Relaxed structures: Fm-3m Pd(110) on Cmce LaOS(201)

10 cells of Pd(110) on 2 of LaOS(201), with [1-12] along [1-1-2]; the film is strained by +2.0% and −4.1% in the plane and +2.1% along its normal. The learned potential PET-MAD placed the film on the substrate, for up to three pairs of terminations. DFT then relaxed up to 6 Å on each side of the interface, with the rest of the substrate held and the rest of the film rigid, and the same atoms of each slab alone.

The interface (La36O36Pd90S36), relaxed in r2SCAN+rVV10:
198
Lattice="2.9637 8.8638 0 -11.8549 0 0 0 0 46.08" pbc="T T F"
S -7.188 0.843 7.037
S -1.26 0.843 7.037
O -10.08 4.88 7.133
O -4.152 4.88 7.133
La -5.636 3.347 7.534
La 0.291 3.347 7.534
S -5.787 0.544 8.561
S 0.141 0.544 8.561
La -8.98 5.381 8.919
La -3.052 5.381 8.919
O -7.289 3.624 9.157
O -1.362 3.624 9.157
O -10.223 3.463 9.421
O -4.295 3.463 9.421
La -8.66 1.593 9.587
La -2.733 1.593 9.587
S -5.142 7.49 9.799
S 0.786 7.49 9.799
S -6.684 6.521 10.872
S -0.757 6.521 10.872
La -5.834 3.405 11.198
La 0.094 3.405 11.198
O -10.276 1.47 11.429
O -4.348 1.47 11.429
O -7.33 1.611 11.517
O -1.403 1.611 11.517
La -8.883 8.54 11.784
La -2.956 8.54 11.784
S -9.628 5.52 12.001
S -3.7 5.52 12.001
S -8.152 4.492 13.11
S -2.224 4.492 13.11
La -8.891 1.43 13.345
La -2.964 1.43 13.345
O -7.442 8.43 13.661
O -4.478 8.43 13.661
O -1.514 8.43 13.661
O 1.449 8.43 13.661
La -5.928 6.566 13.977
La 0 6.566 13.977
S -5.188 3.503 14.211
S 0.739 3.503 14.211
S -6.667 2.513 15.314
S -0.739 2.513 15.314
La -8.891 8.315 15.548
La -2.964 8.315 15.548
O -7.377 6.451 15.864
O -4.413 6.451 15.864
O -1.45 6.451 15.864
O 1.514 6.451 15.864
La -8.891 4.587 16.18
La -2.964 4.587 16.18
S -9.631 1.524 16.415
S -3.703 1.524 16.415
S -8.152 0.535 17.517
S -2.224 0.535 17.517
La -5.928 6.336 17.751
La 0 6.336 17.751
O -7.442 4.472 18.067
O -4.478 4.472 18.067
O -1.514 4.472 18.067
O 1.449 4.472 18.067
La -5.928 2.608 18.384
La 0 2.608 18.384
S -8.152 8.409 18.618
S -2.224 8.409 18.618
S -3.703 7.42 19.72
S 2.224 7.42 19.72
La -8.891 4.357 19.954
La -2.964 4.357 19.954
O -10.341 2.494 20.27
O -7.377 2.494 20.27
O -4.413 2.494 20.27
O -1.45 2.494 20.27
La -8.891 0.629 20.587
La -2.964 0.629 20.587
S -6.667 6.431 20.821
S -0.739 6.431 20.821
S -5.187 5.409 21.91
S 0.763 5.419 21.875
La 0.034 2.42 22.134
La -5.923 2.369 22.188
O -10.43 0.538 22.445
O -4.456 0.499 22.409
O -7.465 0.542 22.457
O -1.475 0.547 22.548
La -8.926 7.471 22.7
La -2.965 7.598 22.715
S -2.165 4.438 22.971
S -8.4 4.255 23.182
S -3.537 3.223 23.996
La -9.024 0.321 24.339
La -2.863 0.314 24.415
O -7.301 7.133 24.385
S -9.899 3.453 24.471
O 1.366 7.123 24.581
O -4.437 7.566 24.625
O -1.498 7.568 24.618
La -5.182 5.382 25.013
La -0.634 5.544 25.24
S -6.018 1.965 25.363
La -8.791 5.998 25.828
O -2.899 5.694 26.005
S -0.219 2.287 26.294
La -3.064 8.06 26.447
S -11.233 0.307 26.46
O -6.794 5.145 26.556
Pd -7.57 1.616 27.098
Pd -4.55 2.346 27.25
S -3.457 0.281 27.524
Pd 1.076 3.533 27.719
Pd -6.527 8.685 27.843
Pd -1.752 2.558 27.89
Pd -0.017 6.784 27.878
Pd -8.047 4.095 28.007
Pd 2.602 7.828 28.035
Pd -5.387 4.906 28.078
Pd -2.738 5.628 28.055
Pd -4.661 7.322 29.207
Pd 0.385 1.242 29.34
Pd -9.936 5.536 29.301
Pd -7.298 6.428 29.343
Pd -1.985 8.157 29.288
Pd -2.285 0.249 29.444
Pd -8.847 2.007 29.356
Pd -6.182 2.677 29.391
Pd -0.732 4.604 29.385
Pd -3.577 3.572 29.466
Pd -6.903 0.559 30.72
Pd -2.74 5.932 30.695
Pd -6.579 8.625 30.693
Pd -4.246 1.449 30.819
Pd -1.534 2.448 30.807
Pd -10.695 3.349 30.767
Pd -8.04 4.198 30.779
Pd -5.405 5.073 30.781
Pd -0.027 6.825 30.763
Pd -9.215 7.756 30.771
Pd -4.652 7.28 32.137
Pd -2.257 0.188 32.176
Pd -11.438 1.092 32.156
Pd -8.785 1.952 32.155
Pd -6.136 2.825 32.164
Pd -3.473 3.735 32.185
Pd -0.794 4.645 32.181
Pd -9.965 5.524 32.158
Pd -7.304 6.411 32.176
Pd -1.99 8.129 32.152
Pd -6.865 0.633 33.573
Pd -4.198 1.52 33.573
Pd -1.531 2.406 33.573
Pd -10.718 3.292 33.573
Pd -8.051 4.179 33.573
Pd -5.384 5.065 33.573
Pd -2.716 5.952 33.573
Pd -0.049 6.838 33.573
Pd -9.236 7.724 33.573
Pd -6.569 8.611 33.573
Pd -2.271 0.191 34.951
Pd -11.459 1.077 34.951
Pd -8.791 1.964 34.951
Pd -6.124 2.85 34.951
Pd -3.457 3.736 34.951
Pd -0.789 4.623 34.951
Pd -9.977 5.509 34.951
Pd -7.309 6.396 34.951
Pd -4.642 7.282 34.951
Pd -1.975 8.168 34.951
Pd -6.862 0.635 36.356
Pd -4.195 1.522 36.356
Pd -1.528 2.408 36.356
Pd -10.715 3.295 36.356
Pd -8.048 4.181 36.356
Pd -5.38 5.067 36.356
Pd -2.713 5.954 36.356
Pd -0.046 6.84 36.356
Pd -9.233 7.726 36.356
Pd -6.566 8.613 36.356
Pd -2.268 0.191 37.785
Pd -11.456 1.077 37.785
Pd -8.789 1.964 37.785
Pd -6.121 2.85 37.785
Pd -3.454 3.736 37.785
Pd -0.787 4.623 37.785
Pd -9.974 5.509 37.785
Pd -7.307 6.396 37.785
Pd -4.64 7.282 37.785
Pd -1.972 8.168 37.785
Pd -6.863 0.633 39.101
Pd -4.195 1.519 39.101
Pd -1.528 2.406 39.101
Pd -10.716 3.292 39.101
Pd -8.048 4.178 39.101
Pd -5.381 5.065 39.101
Pd -2.714 5.951 39.101
Pd -0.046 6.838 39.101
Pd -9.234 7.724 39.101
Pd -6.566 8.61 39.101

The strained slab of Fm-3m Pd(110) alone (Pd90), relaxed in r2SCAN+rVV10:
90
Lattice="2.9637 8.8638 0 -11.8549 0 0 0 0 25.6" pbc="T T F"
Pd -6.864 0.635 7.268
Pd -4.197 1.522 7.268
Pd -1.529 2.408 7.268
Pd -10.717 3.294 7.268
Pd -8.049 4.181 7.268
Pd -5.382 5.067 7.268
Pd -2.715 5.953 7.268
Pd -0.047 6.84 7.268
Pd -9.235 7.726 7.268
Pd -6.568 8.613 7.268
Pd -2.271 0.192 8.584
Pd -11.459 1.079 8.584
Pd -8.792 1.965 8.584
Pd -6.124 2.851 8.584
Pd -3.457 3.738 8.584
Pd -0.789 4.624 8.584
Pd -9.977 5.51 8.584
Pd -7.31 6.397 8.584
Pd -4.642 7.283 8.584
Pd -1.975 8.169 8.584
Pd -6.866 0.636 10.013
Pd -4.198 1.522 10.013
Pd -1.531 2.409 10.013
Pd -10.719 3.295 10.013
Pd -8.051 4.181 10.013
Pd -5.384 5.068 10.013
Pd -2.716 5.954 10.013
Pd -0.049 6.84 10.013
Pd -9.237 7.727 10.013
Pd -6.569 8.613 10.013
Pd -2.272 0.192 11.415
Pd -11.46 1.078 11.415
Pd -8.793 1.965 11.415
Pd -6.125 2.851 11.415
Pd -3.458 3.737 11.415
Pd -0.791 4.624 11.415
Pd -9.978 5.51 11.415
Pd -7.311 6.396 11.415
Pd -4.644 7.283 11.415
Pd -1.976 8.169 11.415
Pd -6.867 0.635 12.804
Pd -4.199 1.521 12.804
Pd -1.532 2.407 12.804
Pd -10.719 3.294 12.804
Pd -8.052 4.18 12.804
Pd -5.385 5.066 12.804
Pd -2.717 5.953 12.804
Pd -0.05 6.839 12.804
Pd -9.238 7.726 12.804
Pd -6.57 8.612 12.804
Pd -2.272 0.192 14.182
Pd -11.46 1.079 14.182
Pd -8.792 1.965 14.182
Pd -6.125 2.852 14.182
Pd -3.458 3.738 14.182
Pd -0.79 4.624 14.182
Pd -9.978 5.511 14.182
Pd -7.31 6.397 14.182
Pd -4.643 7.283 14.182
Pd -1.976 8.17 14.182
Pd -6.863 0.637 15.588
Pd -4.196 1.523 15.588
Pd -1.529 2.409 15.588
Pd -10.716 3.296 15.588
Pd -8.049 4.182 15.588
Pd -5.381 5.069 15.588
Pd -2.714 5.955 15.588
Pd -0.047 6.841 15.588
Pd -9.234 7.728 15.588
Pd -6.567 8.614 15.588
Pd -2.269 0.192 17.017
Pd -11.457 1.079 17.017
Pd -8.79 1.965 17.017
Pd -6.122 2.851 17.017
Pd -3.455 3.738 17.017
Pd -0.788 4.624 17.017
Pd -9.975 5.511 17.017
Pd -7.308 6.397 17.017
Pd -4.641 7.283 17.017
Pd -1.973 8.17 17.017
Pd -6.864 0.634 18.332
Pd -4.196 1.52 18.332
Pd -1.529 2.407 18.332
Pd -10.717 3.293 18.332
Pd -8.049 4.18 18.332
Pd -5.382 5.066 18.332
Pd -2.715 5.952 18.332
Pd -0.047 6.839 18.332
Pd -9.235 7.725 18.332
Pd -6.567 8.611 18.332
